Relaxed structures: amorphous Zr61N39

A learned potential made each cell by melting and quenching, and DFT then relaxed it at 0 K.

A cell of the glass, with its volume free (N38Zr60), relaxed in r2SCAN:
98
Lattice="11.58 0 0 0 11.58 0 0 0 11.58" pbc="T T T"
N 9.572 9.086 0.062
N 5.82 1.583 0.241
N 1.515 4.947 0.234
N 2.681 7.652 0.236
Zr 0.389 8.732 0.216
Zr 7.873 2.188 0.329
N 5.37 8.951 0.319
Zr 4.808 6.615 0.38
N 1.513 1.758 0.513
Zr 10.722 1.734 0.693
Zr 10.859 4.852 0.672
N 8.615 0.314 1.098
Zr 9.315 7.251 1.105
Zr 6.2 11.136 1.147
N 1.208 10.325 1.198
Zr 3.388 9.42 1.331
N 5.534 4.638 1.436
N 9.375 3.257 1.646
Zr 7.75 4.742 1.842
Zr 2.145 3.49 1.872
Zr 1.871 6.531 1.854
N 11.531 7.475 1.885
Zr 6.315 8.24 2.21
Zr 9.013 10.027 2.211
Zr 1.386 0.55 2.284
Zr 5.162 2.525 2.531
N 10.885 1.094 2.761
N 0.643 4.822 2.827
N 5.017 9.812 2.905
Zr 8.461 1.174 3.107
Zr 0.886 9.326 3.212
Zr 10.749 3.301 3.347
Zr 4.94 5.523 3.277
N 3.5 3.577 3.653
Zr 10.903 6.41 3.673
Zr 3.84 11.109 3.976
N 5.866 7.466 4.128
Zr 8.054 6.917 4.28
N 1.477 11.494 4.286
Zr 3.641 7.997 4.371
N 8.813 11.01 4.384
Zr 6.746 9.891 4.589
Zr 7.513 3.766 4.707
Zr 1.902 4.8 4.705
N 9.284 2.367 4.752
Zr 11.067 0.684 4.871
Zr 2.523 1.736 5.279
N 3.88 5.927 5.272
N 9.98 7.19 5.407
Zr 4.564 3.823 5.674
Zr 9.744 9.429 5.65
N 7.66 8.41 6.149
Zr 1.523 10.263 6.061
Zr 5.941 6.672 6.157
N 3.503 11.48 6.16
Zr 8.506 0.888 6.294
Zr 10.009 3.717 6.377
N 2.355 8.312 6.44
Zr 5.529 0.768 6.529
Zr 0.27 7.291 6.484
N 2.543 3.864 6.688
Zr 4.224 9.397 7.004
N 10.439 1.633 7.152
Zr 2.972 6.372 7.152
Zr 8.777 6.563 7.184
N 11.347 9.225 7.259
Zr 0.934 2.529 7.482
Zr 6.994 3.77 7.667
N 7.241 1.597 7.848
Zr 7.252 9.587 7.888
N 6.958 5.945 8.123
Zr 10.907 11.213 8.064
Zr 3.177 0.332 8.299
N 9.146 4.425 8.278
N 5.33 10.893 8.288
N 1.056 6.715 8.508
Zr 3.609 3.548 8.708
Zr 1.594 8.908 8.706
Zr 11.067 5.311 8.911
N 3.57 8.009 8.913
Zr 5.249 6.663 9.024
Zr 9.449 2.322 9.099
N 2.234 1.865 9.349
Zr 10.121 8.228 9.483
Zr 6.298 0.853 9.56
N 11.515 9.902 9.909
Zr 4.551 9.673 10
N 10.928 1.094 10.063
Zr 8.208 5.548 10.056
N 4.231 5.2 10.293
Zr 2.291 6.189 10.254
Zr 1.054 3.175 10.528
N 10.267 6.309 10.649
Zr 1.108 11.531 10.671
Zr 9.354 11.051 10.797
Zr 7.307 8.678 10.941
Zr 5.483 3.761 11.128
Zr 3.695 1.352 11.381

A cell of the glass, with its volume free (N40Zr62), relaxed in r2SCAN:
102
Lattice="11.6527 0 0 0 11.6527 0 0 0 11.6527" pbc="T T T"
Zr 1.002 2.232 0.319
Zr 0.713 5.063 0.303
Zr 8.505 6 0.342
Zr 2.434 11.555 0.533
N 0.8 7.233 0.624
Zr 7.956 0.197 0.698
Zr 6.523 3.476 0.67
N 4.703 8.103 0.668
N 2.996 5.488 0.778
N 6.24 1.446 0.928
Zr 0.456 9.397 1.03
N 10.023 10.731 1.154
N 10.224 4.842 1.323
Zr 6.695 8.673 1.389
Zr 5.003 6.107 1.595
N 8.716 7.81 1.669
Zr 3.056 3.7 2.247
Zr 10.703 6.862 2.273
Zr 10.839 0.716 2.384
Zr 3.698 9.382 2.39
Zr 5.045 0.889 2.527
Zr 2.132 6.762 2.461
Zr 9.362 9.628 2.921
Zr 0.084 3.902 2.954
Zr 8.849 4.158 3.059
N 10.155 2.476 3.355
N 3.787 5.445 3.542
Zr 2.114 0.527 3.605
N 3.661 2.198 3.607
Zr 7.815 6.945 3.624
Zr 8.176 1.355 3.82
N 3.986 11.023 3.839
N 2.678 8.22 4.029
N 10.012 7.713 4.137
Zr 5.364 3.992 4.226
Zr 6.291 10.241 4.205
Zr 0.48 8.904 4.322
N 6.245 1.066 4.444
Zr 4.787 7.226 4.617
N 8.101 5.165 4.892
N 0.73 4.07 5.075
Zr 1.984 5.838 5.158
Zr 10.415 5.689 5.342
N 7.056 8.123 5.26
Zr 10.934 2.411 5.445
Zr 4.297 1.121 5.465
Zr 3.452 9.669 5.505
Zr 9.834 11.147 5.651
N 9.001 1.55 5.969
Zr 9.452 8.365 6.001
N 4.462 3.325 6.116
N 5.361 10.883 6.248
Zr 8.223 3.55 6.406
N 11.28 9.659 6.397
Zr 2.096 3.059 6.558
Zr 7.254 6.303 6.554
Zr 7.071 0.693 6.704
N 3.103 6.977 6.671
Zr 1.184 11.454 6.776
Zr 4.662 5.307 6.986
Zr 6.649 9.335 6.99
Zr 1.078 8.255 7.189
N 3.127 1.169 7.374
N 0.347 1.977 7.379
N 2.662 9.811 7.582
N 8.546 10.923 7.55
N 7.056 4.503 7.982
Zr 10.023 1.289 8.239
Zr 4.655 2.637 8.196
Zr 4.338 11.181 8.202
Zr 2.193 5.693 8.429
Zr 4.055 8.041 8.371
Zr 10.285 9.886 8.51
N 2.425 3.504 8.72
N 6.026 0.981 8.797
Zr 0.147 3.722 9.023
Zr 9.097 5.441 8.973
N 5.714 9.506 8.957
N 1.821 7.718 9.227
Zr 1.903 1.354 9.261
Zr 7.438 2.609 9.391
N 4.047 6.072 9.53
Zr 7.505 11.106 9.527
Zr 7.341 8.049 9.642
Zr 6.06 5.345 9.742
Zr 1.744 9.893 9.678
N 11.444 1.934 10.074
Zr 11.525 7.336 10.194
N 3.353 11.4 10.198
N 5.43 3.276 10.286
N 9.309 7.185 10.264
N 8.78 1.196 10.437
N 11.29 9.495 10.53
Zr 3.401 4.106 10.732
N 8.048 4.306 10.729
Zr 10.761 0.048 10.881
Zr 4.898 1.219 10.9
Zr 4.838 9.813 10.945
Zr 2.915 7.349 11.217
N 7.207 9.822 11.315
Zr 9.805 3.145 11.401
Zr 9.306 9.049 11.543

A cell of the glass, with its volume free (N38Zr60), relaxed in r2SCAN:
98
Lattice="11.7128 0 0 0 11.7128 0 0 0 11.7128" pbc="T T T"
Zr 8.997 4.616 0.062
N 0.958 10.982 0.095
Zr 9.539 1.466 0.387
N 6.788 1.166 0.666
Zr 2.896 6.527 0.67
Zr 2.333 3.05 0.851
Zr 4.602 0.79 1.107
N 1.05 5.003 1.054
Zr 8.373 7.432 1.183
N 7.38 5.31 1.279
Zr 4.917 9.273 1.289
N 7.021 8.984 1.421
Zr 1.619 9.178 1.522
Zr 7.769 11.045 1.536
Zr 11.34 6.773 1.624
N 10.098 11.556 1.71
Zr 11.301 3.449 1.799
Zr 0.647 0.426 1.93
N 9.145 3.087 1.948
Zr 7.041 2.699 1.996
N 2.891 1.353 2.437
N 5.274 11.057 2.503
N 1.833 7.303 2.571
Zr 5.905 5.787 2.667
Zr 4.125 3.344 2.959
Zr 10.382 9.816 2.986
Zr 1.714 5.199 3.1
Zr 8.837 4.895 3.298
N 1.057 10.267 3.252
Zr 9.459 1.245 3.502
N 8.388 10.802 3.595
Zr 3.206 11.018 3.587
Zr 7.273 8.846 3.936
Zr 3.733 7.385 3.952
Zr 6.45 0.14 4.154
Zr 1.792 2.095 4.356
Zr 0.968 8.095 4.518
N 4.879 5.325 4.573
Zr 5.961 3.212 4.955
N 3.88 2.628 5.105
N 10.85 9.21 5.112
Zr 0.461 11.045 5.149
Zr 11.478 4.727 5.175
N 1.839 6.143 5.165
Zr 9.649 7.439 5.212
N 3.08 8.935 5.202
N 9.175 5.311 5.472
Zr 6.812 6.052 5.588
N 2.284 0.219 5.706
Zr 3.162 4.571 5.738
Zr 9.221 10.692 5.66
N 7.064 10.26 5.78
Zr 5.037 9.636 5.919
N 0.816 3.097 5.981
Zr 8.57 3.304 6.147
Zr 4.061 1.008 6.388
Zr 10.945 1.69 6.443
N 6.668 4.347 6.72
N 10.969 11.222 7.05
Zr 7.053 0.337 7.157
Zr 1.33 6.505 7.355
Zr 7.58 8.742 7.428
Zr 2.624 9.101 7.403
Zr 11.098 9.036 7.463
Zr 10.199 5.548 7.629
N 9.343 7.548 7.598
N 2.658 4.887 7.694
Zr 1.383 0.124 7.916
N 4.838 8.936 7.921
Zr 1.055 3.385 8.093
N 8.206 1.756 8.238
Zr 6.532 3.31 8.475
N 11.368 1.636 8.645
Zr 4.966 10.929 8.909
Zr 9.858 11.589 8.932
Zr 9.645 3.004 9.292
N 4.818 3.602 9.653
Zr 3.21 4.97 9.661
N 10.891 9.286 9.667
Zr 3.566 1.934 9.765
Zr 9.599 7.608 9.856
Zr 4.417 8.049 9.905
Zr 1.177 8.349 10.069
N 1.857 3.358 10.238
Zr 7.292 1.084 10.32
N 7.653 3.698 10.315
Zr 0.503 1.539 10.686
Zr 7.334 9.578 10.709
Zr 0.197 5.035 10.768
N 5.222 9.812 10.847
N 4.558 6.161 10.903
Zr 2.841 10.804 10.924
N 8.662 11.277 10.978
N 10.667 3.231 11.266
Zr 5.818 4.584 11.345
N 10.051 6.478 11.604
N 2.954 8.544 11.571
Zr 10.635 10.278 11.603

A cell of the glass, with its volume free (N40Zr62), relaxed in r2SCAN:
102
Lattice="11.6397 0 0 0 11.6397 0 0 0 11.6397" pbc="T T T"
N 7.94 3.117 0.123
Zr 9.187 5 0.087
N 8.973 10.483 0.096
Zr 11.108 11.098 0.121
Zr 5.037 11.433 0.206
Zr 11.115 2.603 0.568
N 11.201 8.833 0.638
Zr 8.282 0.909 0.843
N 5.228 3.895 1.191
N 11.241 4.671 1.212
Zr 10.959 6.792 1.594
Zr 7.412 7.138 1.638
Zr 2.6 6.845 1.677
Zr 4.612 8.685 1.728
Zr 1.386 0.892 2.105
Zr 7.241 3.954 2.051
Zr 1.14 9.325 2.076
Zr 9.546 9.647 2.271
N 8.948 5.741 2.358
Zr 4.493 2.257 2.479
N 11.397 11.017 2.457
Zr 1.664 4.048 2.676
N 0.005 2.457 2.818
Zr 6.403 10.669 2.865
N 8.336 11.576 2.954
Zr 4.704 5.34 3.155
Zr 10.219 4.156 3.289
N 10.953 8.345 3.384
Zr 10.194 0.875 3.497
N 7.997 8.746 3.516
N 2.683 2.003 3.62
N 2.688 5.946 3.697
N 4.77 9.473 3.798
Zr 3.288 11.267 3.837
N 5.231 0.707 3.947
N 5.876 3.459 3.86
Zr 0.726 6.861 4.052
Zr 7.191 1.618 4.181
Zr 9.241 6.974 4.285
Zr 6.244 7.988 4.464
Zr 0.311 10 4.747
Zr 3.25 8.205 4.819
Zr 0.857 2.296 4.976
N 5.019 6.304 5.173
Zr 8.345 10.399 5.198
N 8.89 0.964 5.449
Zr 6.642 4.694 5.444
N 9.172 4.96 5.378
Zr 4.271 2.353 5.491
N 2.837 10.237 5.735
Zr 5.156 10.841 5.701
Zr 2.923 5.415 5.846
Zr 11.376 5.1 6.03
Zr 9.593 2.866 6.214
Zr 10.535 0.144 6.767
Zr 2.175 0.397 6.874
N 3.031 7.362 6.907
Zr 0.799 7.594 7.07
N 0.487 1.908 7.153
Zr 7.444 1.068 7.293
Zr 5.302 7.039 7.262
N 8.55 10.59 7.332
Zr 8.667 5.543 7.463
N 3.645 2.21 7.567
N 1.213 5.412 7.65
N 6.585 5.405 7.687
Zr 3.255 9.364 7.738
Zr 9.44 8.577 7.756
Zr 1.942 3.386 8.115
N 9.457 1.545 8.187
Zr 6.535 9.777 8.227
Zr 5.147 3.96 8.338
Zr 4.695 0.726 8.742
N 2.439 11.126 8.699
Zr 0.415 10.037 8.765
Zr 2.896 6.224 8.916
N 6.429 2.24 8.973
Zr 11.171 5.636 9.128
N 11.156 7.929 9.086
Zr 11.453 1.609 9.337
N 8.093 8.912 9.482
Zr 9.097 11.215 9.493
Zr 8.486 2.874 9.613
N 8.962 5.069 9.598
N 3.333 4.279 9.94
Zr 7.17 6.699 9.866
N 5.29 10.38 9.938
N 0.412 3.545 10.133
Zr 4.362 8.436 10.453
N 4.117 1.314 10.696
N 9.873 1.291 10.842
Zr 1.116 8.095 10.832
Zr 9.777 8.373 10.795
Zr 2.393 11.145 10.785
Zr 2.548 2.557 11.118
Zr 5.88 2.674 11.145
N 2.902 6.787 11.055
Zr 1.298 5.096 11.399
Zr 7.102 9.536 11.359
N 1.013 1.067 11.481
Zr 4.713 5.558 11.586
N 5.95 7.552 11.616

A cell of the glass, with its volume free (N38Zr60), relaxed in r2SCAN:
98
Lattice="11.5353 0 0 0 11.5353 0 0 0 11.5353" pbc="T T T"
N 2.81 8.764 0.015
N 11.081 7.789 0.087
Zr 9.992 5.853 0.249
Zr 4.472 10.399 0.251
N 7.073 9.123 0.405
N 6.106 0.361 0.83
Zr 9.334 8.938 0.803
Zr 1.238 10.047 0.844
Zr 4.211 4.629 0.852
Zr 7.687 1.965 0.985
N 5.833 3.134 1.055
Zr 6.68 7.093 1.276
Zr 1.825 1.543 1.513
N 3.111 11.347 1.526
Zr 10.391 0.458 1.592
Zr 1.005 4.597 1.607
N 11.408 2.534 1.932
Zr 3.162 7.495 1.887
Zr 4.806 1.547 2.213
N 10.856 9.76 2.161
N 4.846 6.073 2.287
Zr 6.611 10.102 2.286
N 10.724 5.619 2.448
Zr 0.064 7.638 2.407
Zr 9.689 3.757 2.569
Zr 6.469 4.345 2.854
N 1.857 8.94 2.938
Zr 3.593 10.331 3.382
Zr 3.313 4.635 3.697
Zr 9.007 6.476 3.75
N 10.155 0.218 3.835
Zr 9.21 9.733 3.807
Zr 0.576 10.556 3.896
N 7.494 10.952 3.91
Zr 8.316 1.402 4.036
Zr 5.421 7.276 3.993
N 4.613 0.547 4.151
N 8.334 4.414 4.17
Zr 11.457 2.087 4.29
N 11.182 7.47 4.531
N 5.247 4.912 4.61
Zr 0.458 5.334 4.826
Zr 1.983 8.019 5.008
Zr 2.626 1.023 5.13
Zr 5.116 2.565 5.108
Zr 6.131 10.998 5.469
N 0.608 0.532 5.783
N 9.585 1.982 5.795
Zr 6.972 4.801 5.824
Zr 9.658 4.047 6.061
Zr 10.098 11.41 6.129
Zr 4.3 5.829 6.358
Zr 10.402 7.902 6.421
N 0.262 3.84 6.468
Zr 7.262 7.678 6.45
Zr 4.411 8.781 6.933
Zr 7.522 1.698 6.962
N 6.485 9.524 7.062
Zr 2.308 3.515 7.179
Zr 1.126 10.46 7.196
N 2.323 8.766 7.371
N 7.888 3.753 7.581
Zr 4.24 1.023 7.663
Zr 11.19 1.975 7.697
N 6.162 5.945 7.654
N 10.675 9.758 7.847
Zr 8.433 10.128 7.919
Zr 1.933 6.773 7.963
N 9.307 0.665 8.18
N 3.431 5.091 8.164
N 8.573 7.868 8.226
Zr 5.56 3.792 8.385
Zr 8.294 5.671 8.666
N 6.283 1.629 8.823
Zr 11.33 4.952 8.844
Zr 5.741 10.775 8.842
N 3.567 2.499 8.954
N 0.89 2.931 9.138
N 4.983 8.664 9.276
Zr 4.687 6.496 9.403
Zr 8.427 2.442 9.531
Zr 10.471 8.197 9.496
Zr 2.904 9.355 9.47
Zr 1.99 1.042 9.749
Zr 10.671 11.314 9.813
Zr 2.549 4.134 10.024
Zr 7.104 8.25 9.952
N 3.928 11.41 9.967
N 4.958 4.33 10.386
Zr 5.11 1.938 10.658
N 0.371 4.864 11.032
N 8.217 6.695 10.979
Zr 1.433 6.925 11.012
Zr 7.722 11.048 11.048
Zr 11.156 2.711 11.069
N 9.307 1.135 11.182
Zr 6.997 4.645 11.227
N 0.588 0.552 11.451

A cell of the glass, with its volume free (N40Zr62), relaxed in r2SCAN:
102
Lattice="11.6819 0 0 0 11.6819 0 0 0 11.6819" pbc="T T T"
N 10.445 3.007 0.107
Zr 11.453 9.363 0.111
N 7.491 11.667 0.094
Zr 1.134 3.426 0.158
N 6.953 7.426 0.218
Zr 6.126 9.719 0.286
Zr 7.398 5.167 0.386
Zr 4.41 4.29 0.526
N 6.176 2.85 0.588
Zr 2.826 11.062 0.551
Zr 8.373 2.328 0.725
Zr 1.987 6.324 0.771
N 1.718 8.638 0.768
Zr 9.015 7.819 0.978
N 4.173 6.434 1.229
Zr 11.589 1.169 1.272
Zr 5.743 0.702 1.466
N 2.469 4.325 1.712
Zr 8.949 11.061 1.653
Zr 10.302 4.588 1.804
N 4.677 10.421 1.867
N 10.41 9.371 2.027
Zr 3.585 8.432 2.125
N 8.333 4.003 2.248
Zr 6.164 6.925 2.203
N 1.703 0.331 2.438
Zr 0.113 7.691 2.543
N 0.302 3.016 2.554
Zr 2.646 2.36 2.677
Zr 6.299 3.551 2.773
N 9.982 6.535 2.962
N 2.063 6.874 3.012
N 7.345 0.437 3.068
Zr 3.747 5.375 3.252
Zr 0.216 10.701 3.436
Zr 0.939 4.924 3.483
Zr 6.332 9.866 3.514
Zr 3.459 11.115 3.577
Zr 8.207 5.647 3.85
Zr 9.277 8.567 3.759
N 5.886 5.371 3.96
N 7.247 7.91 4.284
N 4.248 9.162 4.328
N 11.607 8.619 4.437
Zr 9.049 0.45 4.545
Zr 11.597 2.278 4.602
Zr 5.878 1.164 4.65
Zr 2.128 8.357 4.763
Zr 5.321 7.262 5.089
N 11.411 0.032 5.238
N 3.991 0.489 5.421
N 0.384 4.422 5.526
Zr 5.844 4.214 5.848
N 9.973 2.159 5.981
Zr 1.931 0.489 6.072
Zr 2.515 4.135 6.129
Zr 10.635 9.551 6.051
Zr 4.395 10.065 6.349
Zr 0.115 6.532 6.49
Zr 7.773 8.306 6.551
N 9.815 7.555 6.776
N 4.452 5.414 6.854
Zr 8.243 2.388 7.01
N 5.489 8.131 7.026
Zr 7.467 11.203 7.142
Zr 10.717 0.464 7.382
Zr 4.685 1.536 7.422
Zr 11.092 3.651 7.353
Zr 8.932 5.617 7.527
Zr 3.285 7.155 7.524
Zr 1.388 9.577 7.66
N 1.246 0.049 8.095
Zr 6.12 6.272 8.1
N 5.451 11.273 8.114
N 11.06 5.649 8.404
N 1.297 7.488 8.413
N 3.422 9.326 8.394
N 8.604 0.601 8.6
Zr 1.662 2.223 8.74
N 9.206 3.628 8.679
Zr 4.196 4.309 8.889
Zr 10.863 7.867 8.931
Zr 5.534 9.205 8.904
N 5.482 2.431 9.243
Zr 3.325 11.314 9.195
Zr 1.379 5.45 9.357
Zr 7.2 3.688 9.608
Zr 6.522 0.607 9.904
Zr 9.881 1.879 9.92
Zr 7.94 7.499 9.974
Zr 0.415 11.474 10.097
Zr 8.983 10.575 10.169
N 2.694 3.776 10.313
N 5.747 5.16 10.283
Zr 2.325 8.49 10.264
Zr 10.175 4.834 10.394
N 9.696 8.528 10.654
N 1.996 1.002 10.805
Zr 3.953 1.959 10.788
Zr 4.938 6.991 10.98
N 4.747 11.582 11.084
N 10.38 11.557 11.493
